Relaxed structures: amorphous Al40Si30Y30 oxynitride with 12% N

A learned potential made each cell by melting and quenching, and DFT then relaxed it at 0 K.

A cell of the glass, with its volume free (Al15N7O54Si12Y12), relaxed in r2SCAN+rVV10:
100
Lattice="10.7601 0 0 0 10.7601 0 0 0 10.7601" pbc="T T T"
O 8.507 0.822 0.06
O 2.234 3.903 0.334
Al 5.983 8.23 0.372
Y 1.462 1.701 0.588
N 4.251 8.691 0.603
O 5.721 0.708 0.902
O 7.283 9.21 1.098
Al 4.107 10.45 1.091
O 10.437 2.803 1.247
Al 7.469 0.192 1.288
Y 6.005 4.751 1.29
Y 10.678 6.994 1.337
O 1.965 7.477 1.252
O 7.817 3.709 1.473
O 6.254 6.937 1.525
Al 3.58 7.459 1.839
O 1.628 10.642 2.197
O 3.787 5.753 2.329
O 8.834 7.246 2.547
Al 7.299 8.029 2.502
Al 5.644 1.332 2.632
O 2.413 2.36 2.578
Y 1.937 4.411 2.703
O 5.219 3 2.839
O 10.596 5.335 2.783
N 7.405 1.036 2.932
N 4.269 0.056 3.009
Y 9.244 3.45 2.962
Al 0.43 10.015 3.302
O 9.487 10.259 3.343
Al 2.596 0.923 3.498
O 3.836 8.088 3.47
O 0.583 8.274 3.57
N 6.353 8.894 3.794
Si 4.776 9.383 3.832
O 5.792 5.301 3.866
Al 9.343 6.419 4.034
Si 8.503 0.547 4.107
Al 3.991 6.168 4.137
Si 5.207 3.803 4.244
O 2.203 6.27 4.404
O 0.99 0.589 4.493
O 8.608 4.896 4.608
O 0.803 3.387 4.71
O 3.677 4.24 4.673
N 9.326 1.895 4.829
Si 1.097 7.349 4.825
Si 0.216 1.899 5.135
O 8.258 7.44 5.07
O 3.234 1.408 5.262
O 10.606 6.459 5.327
Al 7.327 8.892 5.341
O 6.05 3.168 5.431
O 4.29 9.663 5.495
O 7.804 10.608 5.461
O 4.594 6.695 5.684
Y 6.802 5.924 5.81
O 1.549 8.477 5.947
Si 3.804 0.323 6.309
Y 9.957 4.468 6.334
Y 2.551 3.669 6.556
Al 4.653 8.157 6.579
Y 7.188 1.767 6.665
O 0.541 2.26 6.786
N 6.438 8.308 6.818
O 0.048 10.602 6.976
Si 1.28 9.578 7.093
O 4.976 0.926 7.2
O 7.938 4.448 7.199
O 2.66 10.421 7.294
O 1.159 5.182 7.399
Si 10.591 1.219 7.942
O 5.718 5.354 7.874
N 8.957 1.49 8.123
O 3.897 7.798 8.14
O 9.928 6.794 8.325
Al 6.967 8.874 8.395
O 6.498 2.789 8.527
Si 6.897 4.367 8.474
O 0.864 8.767 8.469
O 3.305 3.448 8.606
O 8.786 9.212 8.604
Si 0.262 5.552 8.744
Al 5.008 6.603 8.842
O 10.13 4.237 8.91
Si 10.084 8.268 9.013
O 6.65 10.516 8.995
Al 8.355 0.186 9.215
O 0.623 1.229 9.32
Y 4.957 1.51 9.468
O 6.299 7.66 9.517
O 7.358 4.809 9.933
Y 2.454 7.886 9.936
O 3.897 5.822 9.99
O 1.013 6.191 9.994
Si 3.462 4.179 10.087
Y 8.967 3.062 10.408
O 3.299 0.619 10.623
O 10.233 8.438 10.576
O 4.806 3.454 10.684

A cell of the glass, with its volume free (Al16N8O54Si12Y12), relaxed in r2SCAN+rVV10:
102
Lattice="10.84 0 0 0 10.84 0 0 0 10.84" pbc="T T T"
Al 5.617 3.154 0.05
O 8.178 6.067 0.112
Si 9.992 8.957 0.079
O 6.117 9.424 0.341
N 10.232 2.258 0.544
O 1.925 3.339 0.738
O 5.718 6.577 0.75
O 7.054 2.524 0.851
Al 1.303 7.04 0.863
O 0.49 8.599 1.003
Y 8.362 0.629 1.123
O 1.374 0.49 1.17
O 8.778 8.904 1.158
Si 0.453 3.134 1.53
O 5.071 3.952 1.525
Y 3.908 5.709 1.739
Si 5.586 9.721 1.836
O 4.135 10.428 1.761
Y 3.309 1.596 1.864
N 10.369 4.483 1.988
Y 7.694 7.268 2.097
O 7.719 4.855 2.491
O 6.74 10.716 2.463
Al 6.517 3.435 2.574
N 1.652 6.647 2.61
O 5.723 8.311 2.757
O 9.554 0.335 2.882
O 0.846 2.46 2.982
Y 0.41 9.921 2.973
Si 9.052 4.093 3.05
O 5.519 2.011 3.228
O 8.382 2.609 3.314
O 9.637 6.908 3.317
Al 0.133 5.701 3.355
O 3.216 3.262 3.683
O 2.371 0.638 3.927
O 3.871 6.112 3.926
Al 6.196 0.578 3.999
Si 2.393 6.823 4.132
O 5.933 4.24 4.215
O 7.787 8.353 4.309
O 5.012 10.092 4.32
Al 9.123 1.292 4.423
Si 1.216 1.765 4.369
O 9.818 4.571 4.411
Al 4.74 2.978 4.628
Al 5.982 8.574 4.631
Si 9.302 7.815 4.681
O 10.456 8.91 4.686
O 1.428 5.567 4.823
Al 3.69 0.128 5.002
O 7.667 0.372 4.96
O 0.011 0.874 4.962
Al 2.464 4.138 5.044
Al 5.113 5.509 5.142
O 2.508 8.115 5.056
O 4.823 1.443 5.545
O 5.792 7.034 5.474
O 1.505 2.758 5.633
O 8.914 2.387 6.039
N 3.986 4.322 6.023
O 9.145 6.83 5.974
O 6.159 9.327 6.406
Al 7.543 10.36 6.518
O 2.958 10.709 6.512
Y 9.184 4.65 6.553
O 7.103 5.158 7.062
Y 7.277 7.439 7.15
Y 2.549 8.645 7.267
O 8.648 9.303 7.313
Y 1.166 0.999 7.364
O 7.2 0.877 7.6
Si 8.591 1.817 7.583
Al 3.89 3.687 7.686
Y 4.79 0.721 7.808
O 0.809 9.764 7.833
O 9.817 0.781 7.859
O 2.999 2.215 8.068
O 5.417 2.959 8.164
Al 6.828 3.94 8.265
O 3.816 6.955 8.27
Al 9.971 9.791 8.42
O 9.895 5.455 8.509
O 1.346 6.732 8.453
N 8.439 3.16 8.564
O 3.98 9.788 8.714
O 2.944 4.511 9.064
Si 2.747 6.187 9.21
Si 10.692 6.674 9.216
O 6.467 7.168 9.178
N 9.951 8.144 9.432
O 1.241 1.561 9.589
Al 2.58 2.75 9.856
O 6.277 4.58 9.892
Y 4.674 8.315 10.03
Y 9.329 4.244 10.431
Si 6.687 6.122 10.376
N 10.032 10.574 10.355
O 4.145 2.205 10.576
O 0.219 6.018 10.69
Si 0.325 0.925 10.814
N 2.899 6.78 10.794

A cell of the glass, with its volume free (Al16N7O52Si11Y11), relaxed in r2SCAN+rVV10:
97
Lattice="10.8442 0 0 0 10.8442 0 0 0 10.8442" pbc="T T T"
O 2.561 3.949 0.043
Al 2.232 5.784 0.076
O 0.832 8.313 0.091
O 3.444 1.393 0.18
Y 7.136 9.343 0.287
O 0.165 3.044 0.376
Si 6.277 4.355 0.526
O 3.457 9.521 0.528
Si 4.321 0.063 0.63
Si 3.739 2.923 0.615
O 7.321 3.083 0.698
O 9.014 7.775 0.762
Al 10.532 8.514 1.402
Al 9.15 0.382 1.6
O 6.059 8.019 1.577
O 5.721 5.107 1.845
O 2.085 6.151 1.757
Y 4.031 7.537 2.034
O 7.496 10.763 2.042
Al 0.027 3.006 2.08
O 4.771 0.15 2.165
O 3.815 3.026 2.206
Y 7.49 6.599 2.227
O 10.178 9.957 2.338
Al 7.81 2.786 2.405
N 9.43 1.963 2.492
O 10.655 4.681 2.817
O 0.044 7.639 2.924
O 7.97 4.452 2.984
Al 0.885 6.081 2.994
Al 6.197 0.508 3.084
O 1.234 2.352 3.181
O 6.421 2.242 3.322
Al 2.947 2.323 3.579
O 3.065 8.79 3.691
O 4.028 6.204 3.798
Y 5.439 4.424 4.013
Al 9.334 4.481 4.047
O 8.432 8.37 3.959
Al 10.329 9.053 4.054
O 6.592 6.449 4.24
O 3.139 0.713 4.284
Si 2.534 10.105 4.515
O 0.895 10.151 4.496
O 6.503 10.413 4.544
Y 10.512 1.373 4.561
O 3.531 3.425 4.82
O 1.215 6.062 4.758
Si 7.823 9.635 4.902
O 9.251 10.393 5.03
O 9.456 3.177 5.168
N 9.216 5.905 5.199
Al 7.843 7.096 5.187
Y 3.152 7.193 5.321
Si 10.726 6.416 5.693
O 10.731 8.05 5.712
O 2.796 9.568 6.08
O 6.421 4.338 6.17
O 7.51 8.605 6.233
O 0.85 1.786 6.395
Y 2.675 3.118 6.79
Y 8.7 4.182 7.03
O 0.167 5.373 6.993
O 4.171 7.645 7.256
Y 0.75 9.442 7.361
Al 3.881 9.387 7.512
Si 5.797 3.999 7.63
O 2.733 5.42 7.612
O 5.375 10.156 7.559
O 4.531 3.067 7.739
Al 6.865 9.361 7.8
Si 0.177 1.877 7.943
O 9.595 2.635 8.124
Si 1.236 5.805 8.179
O 0.995 7.393 8.218
O 8.489 6.048 8.32
O 7.9 10.736 8.292
N 10.759 0.302 8.404
O 5.514 5.531 8.372
O 7.046 3.42 8.486
Al 3.984 6.454 8.517
N 1.409 2.785 8.673
O 9.649 8.924 8.718
O 2.599 9.519 8.702
Al 6.959 6.369 9.078
O 6.798 8.129 9.116
Si 9.389 10.508 9.094
Y 7.184 1.597 9.687
Y 9.94 7.081 9.66
N 0.798 5.303 9.756
Si 1.077 3.596 10.047
N 3.377 6.95 10.167
Al 2.461 8.616 10.202
O 5.677 0.103 10.528
N 8.867 0.122 10.638
O 5.038 3.54 10.668
O 7.056 5.602 10.66

A cell of the glass, with its volume free (Al15N7O54Si12Y12), relaxed in r2SCAN+rVV10:
100
Lattice="10.7569 0 0 0 10.7569 0 0 0 10.7569" pbc="T T T"
O 6.201 7.637 0.073
Si 3.743 2.111 0.233
O 4.648 5.634 0.426
O 3.442 0.586 0.541
Al 4.665 10.119 0.483
O 2.359 2.95 0.609
Al 1.055 8.198 0.648
O 8.898 10.653 0.569
O 10.66 3.64 0.736
Y 2.545 5.35 0.691
O 6.188 0.064 0.821
N 0.545 0.872 1.105
O 4.983 2.697 1.077
Si 0.897 2.463 1.292
Al 4.828 7.298 1.26
O 8.083 5.573 1.357
O 0.696 6.549 1.466
O 4.346 8.976 1.748
O 1.161 9.021 2.23
Y 7.734 10.022 2.257
Y 10.068 4.958 2.385
O 8.316 8.009 2.426
Si 7.554 6.63 2.48
O 3.402 6.677 2.485
O 5.909 6.725 2.625
Al 0.473 10.602 2.64
Al 4.874 2.978 2.783
O 0.848 2.896 2.867
O 3.511 4.135 2.911
O 7.358 1.431 3.026
Al 4.607 5.644 3.348
O 6.022 4.234 3.351
N 9.665 0.078 3.609
O 1.784 0.46 3.703
Y 1.513 7.309 3.688
Y 3.727 10.034 3.679
N 8.078 5.877 3.931
N 4.764 1.644 4.02
O 8.728 3.49 3.954
O 0.953 5.113 4.131
N 6.114 10.057 4.15
Si 6.319 0.989 4.228
Al 8.866 1.676 4.161
Al 1.134 1.934 4.311
Si 7.371 4.389 4.295
Al 2.564 4.406 4.434
O 10.358 7.602 4.693
O 3.888 5.458 5.008
O 2.523 8.699 4.992
Al 8.781 7.017 5.096
O 2.406 2.813 5.222
O 10.429 2.13 5.273
O 7.317 1.652 5.427
Si 6.378 8.986 5.429
O 5.481 7.66 5.463
O 7.946 8.495 5.451
Y 9.915 9.597 5.483
Al 3.85 1.775 5.616
O 6.819 4.285 5.825
O 3.463 0.152 6.017
Y 10.348 4.395 6.023
Al 2.353 9.654 6.474
O 8.909 6.061 6.586
O 4.847 2.545 6.823
O 1.245 5.564 6.821
Y 5.215 5.996 6.764
O 6.152 9.863 6.801
Al 7.146 2.832 6.924
N 0.703 10.23 6.985
O 8.718 10.722 7.01
Y 10.421 1.369 7.439
O 8.868 3.194 7.364
Si 7.255 10.651 7.689
O 0.762 3.318 7.835
O 3.364 4.422 7.873
O 9.824 8.038 7.925
Si 8.731 6.853 8.039
O 6.893 1.448 8.114
Si 1.727 4.664 8.056
O 2.325 8.601 8.051
Si 4.547 3.335 8.201
O 7.117 7.227 8.157
O 5.901 4.226 8.355
Al 0.462 9.021 8.387
O 4.561 7.221 8.507
O 7.17 9.861 9.104
O 8.907 5.796 9.247
Si 3.418 8.161 9.184
Al 6.149 8.366 9.228
O 4.095 2.391 9.42
Y 9.752 3.823 9.488
O 1.407 5.129 9.55
O 9.961 1.297 9.555
O 4.489 9.352 9.626
N 0.338 9.391 10.168
Y 7.449 1.263 10.342
O 7.837 3.379 10.344
Y 6.745 5.31 10.306
O 2.612 7.638 10.521
Si 10.376 0.105 10.664

A cell of the glass, with its volume free (Al16N8O54Si12Y12), relaxed in r2SCAN+rVV10:
102
Lattice="10.8852 0 0 0 10.8852 0 0 0 10.8852" pbc="T T T"
O 1.181 4.585 0.095
O 5.496 7.76 0.079
Al 0.722 2.669 0.219
Y 4.569 1.859 0.27
O 3.022 9.08 0.263
O 2.59 2.736 0.407
O 9.474 8.981 0.373
O 8.564 1.11 0.478
Si 8.863 7.472 0.574
O 0.661 0.822 0.849
O 1.411 7.194 0.796
Y 0.722 9.295 0.903
Y 7.416 10.244 0.923
O 10.053 3.184 1.014
O 7.26 3.312 1.108
O 5.373 10.883 1.099
Al 0.518 5.727 1.28
O 9.797 6.397 1.253
Si 8.685 2.47 1.418
O 6.122 5.531 1.484
Al 6.012 7.235 1.671
O 7.667 7.867 1.685
O 4.752 3.381 1.925
Si 6.209 4.037 2.161
Y 3.969 9.592 2.156
Al 1.206 0.851 2.54
O 3.161 1.093 2.737
O 1.753 9.953 2.772
Y 2.741 3.762 2.893
O 5.261 8.053 2.923
N 8.529 2.15 3.118
O 1.065 2.535 3.07
N 0.935 5.434 3.093
O 8.135 10.325 3.113
O 10.581 0.304 3.536
Si 9.011 0.666 3.721
O 6.558 4.036 3.71
O 10.365 8.005 3.824
Y 8.089 8.257 3.89
Si 0.579 6.765 4.079
Si 3.588 0.755 4.27
O 4.432 10.187 4.292
O 4.744 1.856 4.598
Al 7.677 3.017 4.565
O 1.9 7.643 4.562
Y 0.205 3.526 4.805
O 7.68 6.382 4.773
Y 0.838 9.778 4.886
O 2.398 3.82 5.212
O 2.405 0.616 5.328
O 8.728 0.828 5.346
O 8.958 3.941 5.289
O 10.667 6.059 5.477
O 6.625 8.785 5.457
Si 5.201 9.525 5.638
Al 8.897 5.615 5.718
Si 5.342 1.624 6.086
O 6.762 2.434 6.134
O 4.297 8.237 6.148
O 0.174 1.678 6.199
Al 2.587 7.82 6.229
Y 6.185 6.67 6.457
N 5.318 0.017 6.615
Al 2.96 4.697 6.599
Si 9.619 1.091 6.726
O 4.655 5.057 6.799
O 2.155 6.207 6.788
N 1.377 8.999 6.851
O 4.335 2.337 7.148
Al 0.47 5.985 7.202
O 0.142 4.232 7.265
O 8.325 6.155 7.27
O 9.789 10.598 7.511
Y 2.009 1.744 7.606
N 9.008 2.246 7.859
Al 7.245 2.559 8.037
Al 4.747 3.771 8.107
O 2.773 3.925 8.26
Al 5.072 0.22 8.421
O 6.517 4.115 8.353
Si 0.891 8.508 8.401
Si 10.208 3.371 8.479
N 10.739 7.13 8.466
O 5.982 7.209 8.562
Al 9.173 6.229 8.832
O 6.204 1.433 8.976
O 2.481 7.954 8.95
O 4.705 9.467 9.037
O 3.395 0.6 9.086
N 0.413 2.298 9.264
O 9.438 4.544 9.271
Si 5.931 8.502 9.545
N 0.904 9.832 9.517
Al 2.846 9.764 9.485
Y 10.018 0.361 9.601
O 7.164 9.485 9.768
O 4.608 3.678 9.892
Y 5.978 5.503 10.073
Al 2.816 4.254 10.184
O 8.128 6.781 10.174
O 3.644 5.84 10.485
Al 2.757 7.322 10.584

A cell of the glass, with its volume free (Al16N7O54Si12Y11), relaxed in r2SCAN+rVV10:
100
Lattice="10.7897 0 0 0 10.7897 0 0 0 10.7897" pbc="T T T"
O 10.21 9.746 0.09
N 3.773 8.385 0.306
Si 9.514 2.901 0.393
O 6.036 3.946 0.421
Y 6.117 8.51 0.541
Si 6.634 2.352 0.601
Si 6.59 5.475 0.694
O 2.211 0.282 1.028
O 8.125 5.196 1.067
O 8.441 7.842 1.263
Al 0.91 1.329 1.421
Al 2.996 3.654 1.407
O 10.438 6.073 1.355
O 7.883 10.307 1.449
Al 9.386 9.356 1.518
O 6.004 6.399 1.896
Si 8.855 6.407 1.861
O 1.483 2.989 1.954
O 9.6 3.268 1.968
O 2.808 5.422 1.974
Y 3.232 9.611 2.119
O 5.417 10.023 2.07
N 6.567 1.748 2.202
O 4.273 3.139 2.388
Si 6.742 0.055 2.464
O 10.505 0.808 2.62
Y 0.37 4.544 3.125
O 10.072 9.149 3.116
Si 5.358 2.428 3.277
Si 3.236 6.105 3.424
N 8.507 6.388 3.51
Y 8.818 2.054 3.717
Al 6.393 6.592 3.716
N 2.73 7.709 3.654
O 2.065 0.023 3.842
O 4.74 5.671 3.888
O 7.316 0.059 4.023
O 6.362 8.272 4.048
Al 0.234 10.544 4.014
O 4.528 1.129 4.062
O 0.213 6.794 4.198
Al 9.561 7.812 4.161
N 6.25 3.168 4.456
O 9.599 3.931 4.49
O 2.326 5.167 4.555
Si 1.443 7.769 4.746
Si 3.025 0.92 4.77
Al 8.491 5.209 5.02
O 2.344 2.349 5.092
Al 7.276 9.309 5.052
O 10.216 0.874 5.15
O 0.713 9.155 5.236
Al 5.346 4.584 5.31
O 6.773 5.657 5.283
O 8.818 8.563 5.529
Y 6.069 1.415 6.004
O 3.446 0.262 6.213
Si 2.473 5.685 6.15
O 4.066 6.002 6.29
O 1.644 7.071 6.271
O 8.182 2.192 6.398
O 6.657 10.102 6.485
Al 2.866 2.992 6.608
O 4.587 3.416 6.56
Al 9.792 1.438 6.741
O 8.962 5.259 6.724
O 1.999 4.47 7.102
Al 8.637 3.639 7.422
Y 10.53 8.908 7.429
O 6.096 7.632 7.674
O 9.906 0.112 7.83
Al 2.733 0.279 7.832
O 10.221 2.86 7.762
Al 4.565 6.843 7.772
Al 6.902 9.17 7.946
O 2.434 2.005 8.007
O 5.659 1.456 8.103
O 8.532 8.625 8.264
O 7.263 4.152 8.395
Y 7.856 6.385 8.375
O 1.695 9.789 8.445
O 3.273 7.665 8.564
O 4.555 5.47 8.839
Y 5.209 3.505 8.946
O 3.955 10.612 9.079
Y 1.161 3.398 9.213
Si 5.46 0.444 9.351
O 9.677 6.708 9.534
Al 3.028 9.1 9.545
N 6.574 10.021 9.558
Y 8.894 0.079 9.78
O 1.25 5.633 9.987
O 6.498 6.492 10.244
O 10.013 4.211 10.282
Y 3.289 6.232 10.427
O 5.417 1.601 10.549
O 3.144 3.753 10.456
Si 10.52 5.779 10.472
O 10.782 1.902 10.728
N 8.114 2.154 10.663
